Relaxed surfaces of Pd2BiTe (P-6m2)

Miller indices refer to the conventional cell with roughly a = 4.3 Å, c = 5.7 Å. A slab's termination, or an adsorbate's site, needn't be the most stable one. Unless it was free, the lattice is the bulk crystal's, which may come from another functional.

A (10-10) slab (3 Bi, 6 Pd and 3 Te atoms), relaxed in RPBE with the first 4 atoms held:
12
Lattice="4.3186 0 0 0 5.7682 0 0 0 24.4334" pbc="T T F"
Te 2.159 2.884 10.97
Pd 0 1.456 12.217
Pd 0 4.312 12.217
Bi 2.159 0 13.463
Te 0 2.884 7.409
Pd 2.159 1.472 8.476
Pd 2.159 4.296 8.476
Bi 0 0 9.587
Te 0 2.884 14.878
Pd 2.159 1.444 15.954
Pd 2.159 4.324 15.954
Bi 0 0 17.1

A (10-10) slab (3 Bi, 6 Pd and 3 Te atoms), relaxed in RPBE with the first 7 atoms held:
12
Lattice="4.3186 0 0 0 5.7682 0 0 0 24.4334" pbc="T T F"
Te 0 2.884 6.159
Pd 2.159 1.472 7.226
Pd 2.159 4.296 7.226
Bi 0 0 8.337
Te 2.159 2.884 9.72
Pd 0 1.456 10.967
Pd 0 4.312 10.967
Bi 2.159 0 12.092
Te 0 2.884 13.585
Pd 2.159 1.438 14.613
Pd 2.159 4.33 14.613
Bi 0 0 15.768

A (10-10) slab (3 Bi, 6 Pd and 3 Te atoms), relaxed in RPBE with the first 7 atoms held:
12
Lattice="4.3186 0 0 0 5.7682 0 0 0 24.4334" pbc="T T F"
Bi 0 0 6.083
Pd 2.159 1.444 7.23
Pd 2.159 4.324 7.23
Te 0 2.884 8.305
Bi 2.159 0 9.72
Pd 0 1.456 10.967
Pd 0 4.312 10.967
Te 2.159 2.884 12.071
Bi 0 0 13.565
Pd 2.159 1.48 14.62
Pd 2.159 4.288 14.62
Te 0 2.884 15.697

A (10-10) slab with O added as an adsorbate (6 Bi, 1 O, 12 Pd and 6 Te atoms), relaxed in RPBE with the first 14 atoms held:
25
Lattice="4.3186 5.7682 0 -4.3186 5.7682 0 0 0 24.4334" pbc="T T F"
Te 0 2.884 6.159
Te 0 8.652 6.159
Pd -2.159 4.296 7.226
Pd 2.159 4.296 7.226
Pd -2.159 7.241 7.226
Pd 2.159 7.241 7.226
Bi 0 0 8.337
Bi 0 5.768 8.337
Te -2.159 2.884 9.72
Te 2.159 2.884 9.72
Pd 0 1.456 10.967
Pd 0 4.312 10.967
Pd 0 7.224 10.967
Pd 0 10.08 10.967
Bi -2.173 5.745 12.157
Bi 2.173 5.745 12.157
Te 0 2.969 13.376
Te 0 8.331 13.697
Pd -2.128 4.224 14.632
Pd 2.128 4.224 14.632
Pd -2.227 7.144 14.746
Pd 2.227 7.144 14.746
O 0 1.142 15.736
Bi 0 5.705 15.812
Bi 0 10.642 16.193

A (10-10) slab with O added as an adsorbate (6 Bi, 1 O, 12 Pd and 6 Te atoms), relaxed in RPBE with the first 14 atoms held:
25
Lattice="4.3186 5.7682 0 -4.3186 5.7682 0 0 0 24.4334" pbc="T T F"
Bi 0 0 6.083
Bi 0 5.768 6.083
Pd -2.159 4.324 7.23
Pd 2.159 4.324 7.23
Pd -2.159 7.213 7.23
Pd 2.159 7.213 7.23
Te 0 2.884 8.305
Te 0 8.652 8.305
Bi -2.159 5.768 9.72
Bi 2.159 5.768 9.72
Pd 0 1.456 10.967
Pd 0 4.312 10.967
Pd 0 7.224 10.967
Pd 0 10.08 10.967
Te -2.148 2.9 12.123
Te 2.148 2.9 12.123
Bi 0 5.809 13.517
Bi 0 11.52 13.48
Pd -2.175 4.214 14.655
Pd 2.175 4.214 14.655
Pd -2.148 7.153 14.67
Pd 2.148 7.153 14.67
O 0 1.734 15.654
Te 0 8.566 15.739
Te 0 3.651 16.067

A (10-10) slab with O added as an adsorbate (6 Bi, 1 O, 12 Pd and 6 Te atoms), relaxed in RPBE with the first 14 atoms held:
25
Lattice="4.3186 5.7682 0 -4.3186 5.7682 0 0 0 24.4334" pbc="T T F"
Bi 0 0 6.083
Bi 0 5.768 6.083
Pd -2.159 4.324 7.23
Pd 2.159 4.324 7.23
Pd -2.159 7.213 7.23
Pd 2.159 7.213 7.23
Te 0 2.884 8.305
Te 0 8.652 8.305
Bi -2.159 5.768 9.72
Bi 2.159 5.768 9.72
Pd 0 1.456 10.967
Pd 0 4.312 10.967
Pd 0 7.224 10.967
Pd 0 10.08 10.967
Te -2.125 2.884 12.086
Te 2.134 2.884 12.064
Bi -0.011 5.897 13.509
Bi -0.011 11.407 13.509
Pd -1.998 4.342 14.533
Pd 2.321 7.194 14.533
Pd 2.065 4.315 14.612
Pd -2.254 7.222 14.612
O 0.986 8.652 15.69
Te -0.02 2.884 15.781
Te -0.852 8.652 16.327

A (10-10) slab with O added as an adsorbate (6 Bi, 1 O, 12 Pd and 6 Te atoms), relaxed in RPBE with the first 14 atoms held:
25
Lattice="4.3186 5.7682 0 -4.3186 5.7682 0 0 0 24.4334" pbc="T T F"
Te 0 2.884 6.159
Te 0 8.652 6.159
Pd -2.159 4.296 7.226
Pd 2.159 4.296 7.226
Pd -2.159 7.241 7.226
Pd 2.159 7.241 7.226
Bi 0 0 8.337
Bi 0 5.768 8.337
Te -2.159 2.884 9.72
Te 2.159 2.884 9.72
Pd 0 1.456 10.967
Pd 0 4.312 10.967
Pd 0 7.224 10.967
Pd 0 10.08 10.967
Bi -2.15 5.768 12.125
Bi 2.15 5.768 12.125
Te 0 2.896 13.559
Te 0 8.636 13.557
Pd -2.098 4.329 14.626
Pd 2.098 4.329 14.626
Pd -2.1 7.205 14.626
Pd 2.1 7.205 14.626
Bi 0 5.767 15.839
Bi 0 11.534 15.834
O 0 0.01 17.793

A (10-10) slab (6 Bi, 12 Pd and 6 Te atoms), relaxed in RPBE with the first 14 atoms held:
24
Lattice="4.3186 5.7682 0 -4.3186 5.7682 0 0 0 24.4334" pbc="T T F"
Te 0 2.884 6.159
Te 0 8.652 6.159
Pd -2.159 4.296 7.226
Pd 2.159 4.296 7.226
Pd -2.159 7.241 7.226
Pd 2.159 7.241 7.226
Bi 0 0 8.337
Bi 0 5.768 8.337
Te -2.159 2.884 9.72
Te 2.159 2.884 9.72
Pd 0 1.456 10.967
Pd 0 4.312 10.967
Pd 0 7.224 10.967
Pd 0 10.08 10.967
Bi -2.159 5.757 12.107
Bi 2.159 5.757 12.107
Te 0 2.858 13.598
Te 0 8.624 13.593
Pd -2.16 4.306 14.631
Pd 2.16 4.306 14.631
Pd -2.156 7.184 14.639
Pd 2.156 7.184 14.639
Bi 0 5.739 15.788
Bi 0 11.515 15.78

A (10-10) slab with CO added as an adsorbate (6 Bi, 1 C, 1 O, 12 Pd and 6 Te atoms), relaxed in RPBE with the first 14 atoms held:
26
Lattice="4.3186 5.7682 0 -4.3186 5.7682 0 0 0 24.4334" pbc="T T F"
Bi 0 0 6.083
Bi 0 5.768 6.083
Pd -2.159 4.324 7.23
Pd 2.159 4.324 7.23
Pd -2.159 7.213 7.23
Pd 2.159 7.213 7.23
Te 0 2.884 8.305
Te 0 8.652 8.305
Bi -2.159 5.768 9.72
Bi 2.159 5.768 9.72
Pd 0 1.456 10.967
Pd 0 4.312 10.967
Pd 0 7.224 10.967
Pd 0 10.08 10.967
Te 2.159 2.896 12.087
Te 2.159 8.634 12.088
Bi 0.081 5.764 13.521
Bi 4.243 5.764 13.522
Pd 2.161 4.191 14.584
Pd 2.161 7.336 14.582
Pd -2.156 4.374 14.91
Pd -2.156 7.15 14.911
Te 0.003 2.875 15.829
Te 0.001 8.648 15.829
C -2.147 5.761 16.368
O -2.139 5.76 17.54

A (10-10) slab with CO added as an adsorbate (6 Bi, 1 C, 1 O, 12 Pd and 6 Te atoms), relaxed in RPBE with the first 14 atoms held:
26
Lattice="4.3186 5.7682 0 -4.3186 5.7682 0 0 0 24.4334" pbc="T T F"
Te 0 2.884 6.159
Te 0 8.652 6.159
Pd -2.159 4.296 7.226
Pd 2.159 4.296 7.226
Pd -2.159 7.241 7.226
Pd 2.159 7.241 7.226
Bi 0 0 8.337
Bi 0 5.768 8.337
Te -2.159 2.884 9.72
Te 2.159 2.884 9.72
Pd 0 1.456 10.967
Pd 0 4.312 10.967
Pd 0 7.224 10.967
Pd 0 10.08 10.967
Bi -2.158 5.725 12.135
Bi 2.16 5.811 12.135
Te 0.082 2.884 13.494
Te -0.078 8.652 13.488
Pd 2.164 4.396 14.629
Pd -2.155 7.14 14.629
Pd -2.145 4.258 14.853
Pd 2.173 7.278 14.853
Bi -4.31 5.76 15.899
Bi 0.009 5.776 15.899
C -2.126 2.884 16.408
O -2.117 2.884 17.584

A (10-10) slab with CO added as an adsorbate (6 Bi, 1 C, 1 O, 12 Pd and 6 Te atoms), relaxed in RPBE with the first 14 atoms held:
26
Lattice="4.3186 5.7682 0 -4.3186 5.7682 0 0 0 24.4334" pbc="T T F"
Te 0 2.884 6.159
Te 0 8.652 6.159
Pd -2.159 4.296 7.226
Pd 2.159 4.296 7.226
Pd -2.159 7.241 7.226
Pd 2.159 7.241 7.226
Bi 0 0 8.337
Bi 0 5.768 8.337
Te -2.159 2.884 9.72
Te 2.159 2.884 9.72
Pd 0 1.456 10.967
Pd 0 4.312 10.967
Pd 0 7.224 10.967
Pd 0 10.08 10.967
Bi 2.159 5.785 12.046
Bi -2.159 5.742 12.183
Te 0.036 3.055 13.559
Te -0.036 8.821 13.558
Pd 2.159 7.353 14.4
Pd -2.158 7.276 14.567
Pd 2.159 4.487 14.657
Pd -2.159 4.348 15.11
Bi -0.088 0.303 15.786
Bi 0.089 6.072 15.791
C -2.161 3.749 16.96
O -2.164 3.399 18.063
